Relaxed structures: P63/mmc Hf3Al3C5(0001) on Fm-3m Cu(111)

7 cells of Hf3Al3C5(0001) on 12 of Cu(111), with [5-4-10] along [1-21]; the film is strained by −0.2% and −0.2% in the plane and +0.2% along its normal. The learned potential PET-MAD placed the film on the substrate, for up to three pairs of terminations. DFT then relaxed up to 6 Å on each side of the interface, with the rest of the substrate held and the rest of the film rigid, and the same atoms of each slab alone.

The interface (21 Al, 35 C, 72 Cu and 21 Hf atoms), relaxed in r2SCAN+rVV10:
149
Lattice="0 8.7432 0 -7.5718 -4.3716 0 0 0 38.4" pbc="T T F"
Cu -5.047 -1.462 6.985
Cu -6.309 0.724 6.985
Cu -3.785 0.724 6.985
Cu -1.261 0.724 6.985
Cu -5.047 2.909 6.985
Cu -2.523 2.909 6.985
Cu 0.001 2.909 6.985
Cu -6.309 5.095 6.985
Cu -3.785 5.095 6.985
Cu -1.261 5.095 6.985
Cu -2.523 7.281 6.985
Cu 0.001 7.281 6.985
Cu -6.31 -0.734 9.013
Cu -3.786 -0.734 9.013
Cu -5.048 1.452 9.013
Cu -2.524 1.452 9.013
Cu 0 1.452 9.013
Cu -6.31 3.638 9.013
Cu -3.786 3.638 9.013
Cu -1.262 3.638 9.013
Cu -5.048 5.823 9.013
Cu -2.524 5.823 9.013
Cu 0 5.823 9.013
Cu -1.262 8.009 9.013
Cu -7.567 -4.369 11.045
Cu -6.305 -2.184 11.045
Cu -3.781 -2.184 11.045
Cu -7.567 0.002 11.045
Cu -5.043 0.002 11.045
Cu -2.519 0.002 11.045
Cu -6.305 2.188 11.045
Cu -3.781 2.188 11.045
Cu -1.257 2.188 11.045
Cu -5.043 4.374 11.045
Cu -2.519 4.374 11.045
Cu -1.257 6.559 11.045
Cu -6.299 -3.631 13.095
Cu -7.57 -1.456 13.06
Cu -5.026 -1.46 13.087
Cu -2.514 -1.451 13.111
Cu -6.311 0.742 13.068
Cu -3.792 0.721 13.107
Cu -1.27 0.733 13.106
Cu -5.056 2.92 13.103
Cu -2.542 2.901 13.085
Cu -3.773 5.095 13.099
Cu -1.26 5.105 13.068
Cu -0.003 7.316 13.093
Cu -6.297 -0.722 15.056
Cu -5.071 1.465 15.126
Cu -0.006 1.47 15.109
Cu -1.289 3.633 15.06
Cu -5.02 5.826 15.143
Cu -2.515 5.838 15.146
Cu -0.018 5.868 15.074
Cu -3.771 -0.732 15.183
Cu -1.277 -0.693 15.196
Cu -2.56 1.448 15.169
Cu -3.811 3.634 15.154
Cu -6.327 3.681 15.154
Cu -0.015 4.38 17.002
Cu -6.314 -2.157 17.092
Cu -6.34 2.195 17.137
Cu -1.271 2.215 17.136
Cu -2.523 4.366 17.141
Cu -5.083 -0.002 17.154
Cu -1.251 6.557 17.212
Cu -0.009 0.05 17.269
Cu -3.823 2.195 17.253
Cu -5.066 4.386 17.259
Cu -3.792 6.547 17.279
Cu -2.549 0.017 17.438
Al -5.511 -2.422 19.382
Al -4.434 0.72 19.396
Al -1.196 1.296 19.398
Al -6.626 3.208 19.386
Al -3.384 3.811 19.385
Al -0.138 4.452 19.378
Al -2.311 6.95 19.408
C -6.974 -3.676 20.269
C -5.892 -0.541 20.253
C -2.649 0.075 20.268
C -4.816 2.575 20.27
C -1.57 3.187 20.257
C -3.734 5.696 20.274
C -0.5 6.322 20.261
Hf -7.336 -1.795 21.674
Hf -4.097 -1.171 21.692
Hf -6.255 1.324 21.677
Hf -3.005 1.955 21.687
Hf -5.174 4.449 21.68
Hf -1.928 5.072 21.682
Hf -0.843 8.192 21.695
C -5.537 -2.421 22.968
C -4.455 0.7 22.97
C -1.207 1.325 22.97
C -6.618 3.197 22.97
C -3.371 3.822 22.969
C -0.126 4.446 22.965
C -2.291 6.944 22.971
Hf -6.975 -3.674 24.32
Hf -5.896 -0.552 24.32
Hf -2.65 0.073 24.32
Hf -4.813 2.571 24.32
Hf -1.567 3.195 24.32
Hf -3.731 5.692 24.32
Hf -0.485 6.317 24.32
C -7.337 -1.799 25.66
C -4.092 -1.174 25.66
C -6.256 1.324 25.66
C -3.01 1.948 25.66
C -5.174 4.446 25.66
C -1.929 5.071 25.66
C -0.847 8.194 25.66
Hf -5.533 -2.423 26.957
Hf -4.452 0.699 26.957
Hf -1.207 1.324 26.957
Hf -6.615 3.197 26.957
Hf -3.37 3.822 26.957
Hf -0.125 4.446 26.957
Hf -2.288 6.944 26.957
C -6.977 -3.672 28.34
C -5.895 -0.55 28.34
C -2.65 0.075 28.34
C -4.814 2.573 28.34
C -1.569 3.197 28.34
C -3.732 5.695 28.34
C -0.487 6.32 28.34
Al -7.339 -1.8 29.252
Al -4.093 -1.175 29.252
Al -6.257 1.323 29.252
Al -3.012 1.947 29.252
Al -5.175 4.445 29.252
Al -1.93 5.07 29.252
Al -0.848 8.192 29.252
C -7.333 -1.797 31.211
C -4.088 -1.172 31.211
C -6.251 1.326 31.211
C -3.006 1.95 31.211
C -5.17 4.448 31.211
C -1.925 5.073 31.211
C -0.843 8.195 31.211
Al -6.973 -3.671 31.435
Al -5.891 -0.548 31.435
Al -2.646 0.077 31.435
Al -4.809 2.575 31.435
Al -1.564 3.199 31.435
Al -3.728 5.697 31.435
Al -0.483 6.322 31.435

The strained slab of P63/mmc Hf3Al3C5(0001) alone (21 Al, 35 C and 21 Hf atoms), relaxed in r2SCAN+rVV10:
77
Lattice="0 8.7432 0 -7.5718 -4.3716 0 0 0 25.6" pbc="T T F"
Al -5.535 -2.415 6.815
Al -4.453 0.707 6.815
Al -1.208 1.332 6.816
Al -6.616 3.205 6.816
Al -3.372 3.83 6.815
Al -0.126 4.454 6.815
Al -2.29 6.952 6.815
C -6.975 -3.665 7.449
C -0.486 6.327 7.45
C -5.894 -0.542 7.451
C -2.649 0.083 7.451
C -4.812 2.58 7.451
C -1.567 3.205 7.45
C -3.73 5.703 7.451
Hf -7.343 -1.791 9.058
Hf -4.098 -1.167 9.058
Hf -6.261 1.331 9.058
Hf -3.016 1.956 9.058
Hf -5.179 4.454 9.058
Hf -1.935 5.078 9.058
Hf -0.853 8.201 9.058
C -5.537 -2.415 10.268
C -4.456 0.707 10.268
C -1.21 1.332 10.268
C -6.619 3.205 10.268
C -3.374 3.83 10.268
C -0.129 4.454 10.268
C -2.292 6.953 10.268
Hf -6.977 -3.663 11.645
Hf -5.896 -0.541 11.645
Hf -2.651 0.084 11.645
Hf -4.814 2.582 11.645
Hf -1.569 3.206 11.645
Hf -3.732 5.704 11.645
Hf -0.487 6.329 11.645
C -7.34 -1.799 12.974
C -4.095 -1.174 12.974
C -6.258 1.324 12.974
C -3.013 1.948 12.974
C -5.176 4.446 12.974
C -1.931 5.071 12.974
C -0.85 8.194 12.974
Hf -5.536 -2.423 14.271
Hf -4.454 0.699 14.271
Hf -1.209 1.324 14.271
Hf -6.618 3.197 14.271
Hf -3.373 3.822 14.271
Hf -0.127 4.446 14.271
Hf -2.291 6.944 14.271
C -6.979 -3.672 15.655
C -5.898 -0.55 15.655
C -2.653 0.075 15.655
C -4.816 2.573 15.655
C -1.571 3.197 15.655
C -3.735 5.695 15.655
C -0.489 6.32 15.655
Al -7.341 -1.8 16.566
Al -4.096 -1.175 16.566
Al -6.259 1.323 16.566
Al -3.014 1.947 16.566
Al -5.178 4.445 16.566
Al -1.933 5.07 16.566
Al -0.851 8.192 16.566
C -7.336 -1.797 18.526
C -4.09 -1.172 18.526
C -6.254 1.326 18.526
C -3.009 1.95 18.526
C -5.172 4.448 18.526
C -1.927 5.073 18.526
C -0.846 8.195 18.526
Al -6.975 -3.67 18.75
Al -5.894 -0.548 18.75
Al -2.648 0.077 18.75
Al -4.812 2.575 18.75
Al -1.567 3.199 18.75
Al -3.73 5.697 18.75
Al -0.485 6.322 18.75

The interface (21 Al, 35 C, 72 Cu and 21 Hf atoms), relaxed in r2SCAN+rVV10:
149
Lattice="0 8.7432 0 -7.5718 -4.3716 0 0 0 38.4" pbc="T T F"
Cu -5.047 -1.462 7.132
Cu -6.309 0.724 7.132
Cu -3.785 0.724 7.132
Cu -1.261 0.724 7.132
Cu -5.047 2.909 7.132
Cu -2.523 2.909 7.132
Cu 0.001 2.909 7.132
Cu -6.309 5.095 7.132
Cu -3.785 5.095 7.132
Cu -1.261 5.095 7.132
Cu -2.523 7.281 7.132
Cu 0.001 7.281 7.132
Cu -6.31 -0.734 9.16
Cu -3.786 -0.734 9.16
Cu -5.048 1.452 9.16
Cu -2.524 1.452 9.16
Cu 0 1.452 9.16
Cu -6.31 3.638 9.16
Cu -3.786 3.638 9.16
Cu -1.262 3.638 9.16
Cu -5.048 5.823 9.16
Cu -2.524 5.823 9.16
Cu 0 5.823 9.16
Cu -1.262 8.009 9.16
Cu -7.567 -4.369 11.193
Cu -6.305 -2.184 11.193
Cu -3.781 -2.184 11.193
Cu -7.567 0.002 11.193
Cu -5.043 0.002 11.193
Cu -2.519 0.002 11.193
Cu -6.305 2.188 11.193
Cu -3.781 2.188 11.193
Cu -1.257 2.188 11.193
Cu -5.043 4.374 11.193
Cu -2.519 4.374 11.193
Cu -1.257 6.559 11.193
Cu -7.555 -1.46 13.229
Cu -5.061 -1.451 13.22
Cu -2.515 -1.438 13.213
Cu -1.269 0.726 13.228
Cu -3.802 0.771 13.232
Cu -2.514 2.929 13.229
Cu -6.327 5.066 13.225
Cu -3.77 5.087 13.212
Cu -1.213 5.103 13.225
Cu -6.301 0.752 13.308
Cu -7.566 2.906 13.306
Cu -5.062 2.915 13.307
Cu -3.818 -0.673 15.18
Cu -0.01 1.437 15.245
Cu -1.22 3.648 15.249
Cu -5.057 5.77 15.171
Cu -2.45 5.85 15.173
Cu -6.332 -0.71 15.321
Cu -1.236 -0.697 15.33
Cu -2.526 1.492 15.254
Cu -3.766 3.616 15.311
Cu -7.564 1.484 15.487
Cu -5.052 1.457 15.477
Cu -6.29 3.639 15.47
Cu -3.778 -2.178 16.994
Cu -6.265 -2.286 17.177
Cu -2.626 0.03 17.199
Cu -2.445 4.457 17.179
Cu -1.249 2.183 17.267
Cu -5.118 -0.192 17.441
Cu -4.83 4.409 17.429
Cu -7.531 -4.289 17.49
Cu -3.713 2.14 17.484
Cu -0.076 4.345 17.494
Cu -1.388 6.725 17.451
Cu -6.294 2.186 17.607
Al -3.757 6.56 19.437
Al -6.989 -1.57 19.492
Al -1.609 0.31 19.498
Al -2.67 3.454 19.489
C -7.377 -3.445 19.616
C -5.189 -0.916 19.615
Al -4.843 0.969 19.577
C -3.039 1.582 19.615
Al -5.942 4.044 19.577
C -0.854 4.055 19.619
C -4.138 4.687 19.614
Al -0.485 5.925 19.58
C -1.944 7.166 19.617
C -6.281 2.189 19.73
Al -7.371 -3.436 21.621
Al -5.188 -0.94 21.614
Al -3.027 1.576 21.621
Al -0.859 4.05 21.622
Al -4.111 4.694 21.614
Al -1.958 7.179 21.615
Al -6.276 2.188 21.666
C -6.995 -1.567 22.423
C -1.597 0.312 22.422
C -4.827 0.934 22.439
C -2.669 3.441 22.423
C -5.917 4.069 22.438
C -0.515 5.928 22.439
C -3.754 6.558 22.432
Hf -5.545 -2.808 23.9
Hf -3.384 -0.308 23.899
Hf -6.626 0.312 23.904
Hf -1.218 2.189 23.903
Hf -4.461 2.817 23.904
Hf -2.299 5.313 23.9
Hf -0.141 7.811 23.904
C -7.353 -3.431 25.155
C -5.19 -0.933 25.155
C -3.027 1.565 25.155
C -6.272 2.19 25.155
C -0.863 4.063 25.155
C -4.108 4.688 25.155
C -1.945 7.186 25.155
Hf -6.993 -1.557 26.514
Hf -1.585 0.316 26.514
Hf -4.83 0.941 26.514
Hf -2.666 3.439 26.514
Hf -5.911 4.063 26.514
Hf -0.503 5.937 26.514
Hf -3.748 6.561 26.514
C -5.551 -2.807 27.88
C -3.388 -0.309 27.88
C -6.633 0.315 27.88
C -1.224 2.189 27.88
C -4.469 2.813 27.88
C -2.306 5.311 27.88
C -0.143 7.809 27.88
Hf -7.355 -3.432 29.083
Hf -5.192 -0.934 29.083
Hf -3.029 1.565 29.083
Hf -6.274 2.189 29.083
Hf -0.865 4.063 29.083
Hf -4.11 4.687 29.083
Hf -1.947 7.185 29.083
C -6.991 -1.559 30.739
C -1.582 0.315 30.739
C -4.827 0.94 30.739
C -2.664 3.438 30.739
C -5.909 4.062 30.739
C -0.501 5.936 30.739
C -3.746 6.56 30.739
Al -5.548 -2.806 31.299
Al -3.385 -0.308 31.299
Al -6.63 0.316 31.299
Al -1.222 2.19 31.299
Al -4.467 2.814 31.299
Al -2.303 5.312 31.299
Al -0.14 7.81 31.299

The strained slab of P63/mmc Hf3Al3C5(0001) alone (21 Al, 35 C and 21 Hf atoms), relaxed in r2SCAN+rVV10:
77
Lattice="0 8.7432 0 -7.5718 -4.3716 0 0 0 25.6" pbc="T T F"
Al -6.993 -1.574 6.844
Al -1.585 0.299 6.844
Al -4.83 0.924 6.844
Al -2.667 3.422 6.844
Al -5.912 4.046 6.844
Al -0.503 5.92 6.844
Al -3.748 6.544 6.844
C -7.358 -3.44 7.062
C -5.194 -0.942 7.062
C -3.031 1.556 7.062
C -6.276 2.18 7.062
C -0.868 4.054 7.062
C -4.113 4.678 7.062
C -1.949 7.177 7.062
Al -7.358 -3.436 9.025
Al -5.194 -0.938 9.025
Al -3.031 1.56 9.025
Al -6.276 2.184 9.025
Al -0.868 4.058 9.025
Al -4.113 4.682 9.025
Al -1.949 7.18 9.025
C -7 -1.564 9.927
C -1.591 0.309 9.927
C -4.836 0.934 9.927
C -2.673 3.432 9.927
C -5.918 4.056 9.927
C -0.51 5.93 9.927
C -3.755 6.554 9.927
Hf -5.548 -2.803 11.32
Hf -3.384 -0.305 11.32
Hf -6.629 0.32 11.32
Hf -1.221 2.193 11.32
Hf -4.466 2.818 11.32
Hf -2.303 5.316 11.32
Hf -0.139 7.814 11.32
C -7.355 -3.432 12.614
C -5.192 -0.934 12.614
C -3.029 1.565 12.614
C -6.274 2.189 12.614
C -0.865 4.063 12.614
C -4.11 4.687 12.614
C -1.947 7.185 12.614
Hf -6.995 -1.558 13.973
Hf -1.586 0.316 13.973
Hf -4.832 0.94 13.973
Hf -2.668 3.438 13.973
Hf -5.913 4.063 13.973
Hf -0.505 5.936 13.973
Hf -3.75 6.561 13.973
C -5.553 -2.808 15.339
C -3.39 -0.31 15.339
C -6.635 0.314 15.339
C -1.226 2.188 15.339
C -4.471 2.813 15.339
C -2.308 5.311 15.339
C -0.145 7.809 15.339
Hf -7.357 -3.432 16.542
Hf -5.194 -0.934 16.542
Hf -3.031 1.564 16.542
Hf -6.276 2.188 16.542
Hf -0.867 4.062 16.542
Hf -4.112 4.686 16.542
Hf -1.949 7.185 16.542
C -6.993 -1.559 18.198
C -1.584 0.314 18.198
C -4.829 0.939 18.198
C -2.666 3.437 18.198
C -5.911 4.061 18.198
C -0.503 5.935 18.198
C -3.748 6.56 18.198
Al -5.55 -2.807 18.758
Al -3.387 -0.309 18.758
Al -6.632 0.316 18.758
Al -1.224 2.189 18.758
Al -4.469 2.814 18.758
Al -2.305 5.312 18.758
Al -0.142 7.81 18.758
